Relaxed structures: Fm-3m LaS(100) on Pm-3m RuAl(100)

1 cell of LaS(100) on 2 of RuAl(100), with [01-1] along [011]; the film is strained by +1.6% and +1.6% in the plane and −0.4% along its normal. The learned potential PET-MAD placed the film on the substrate, for up to three pairs of terminations. DFT then relaxed up to 6 Å on each side of the interface, with the rest of the substrate held and the rest of the film rigid, and the same atoms of each slab alone.

The interface (8 Al, 4 La, 8 Ru and 4 S atoms), relaxed in r2SCAN+rVV10:
24
Lattice="2.9786 2.9786 0 -2.9786 2.9786 0 0 0 34.56" pbc="T T F"
Al -1.488 1.49 6.68
Al 1.49 1.49 6.68
Ru 0.001 2.977 7.946
Ru 0.001 5.956 7.946
Al -1.488 1.489 9.504
Al -1.488 4.468 9.504
Ru -2.978 2.978 10.953
Ru 0 2.978 10.953
Al -1.489 1.504 12.428
Al -1.489 4.46 12.427
Ru 0.026 2.985 13.929
Ru 2.954 2.985 13.929
Al -1.488 1.588 15.378
Al -1.489 4.398 15.376
Ru 0.156 2.998 16.875
Ru 2.824 2.998 16.875
La -1.486 3.321 18.972
S 1.493 3.249 19.078
S -1.484 3.251 21.996
La 1.495 3.254 22.02
La -1.482 3.259 24.925
S 1.494 3.258 24.914
La 1.493 3.259 27.7
S -1.485 3.258 27.943

The strained slab of Fm-3m LaS(100) alone (4 La and 4 S atoms), relaxed in r2SCAN+rVV10:
8
Lattice="2.9786 2.9786 0 -2.9786 2.9786 0 0 0 22.4" pbc="T T F"
S 1.499 3.292 6.721
La -1.48 3.292 6.979
La 1.5 3.292 9.748
S -1.478 3.292 9.758
S 1.499 3.291 12.647
La -1.477 3.291 12.658
La 1.498 3.291 15.433
S -1.48 3.291 15.676
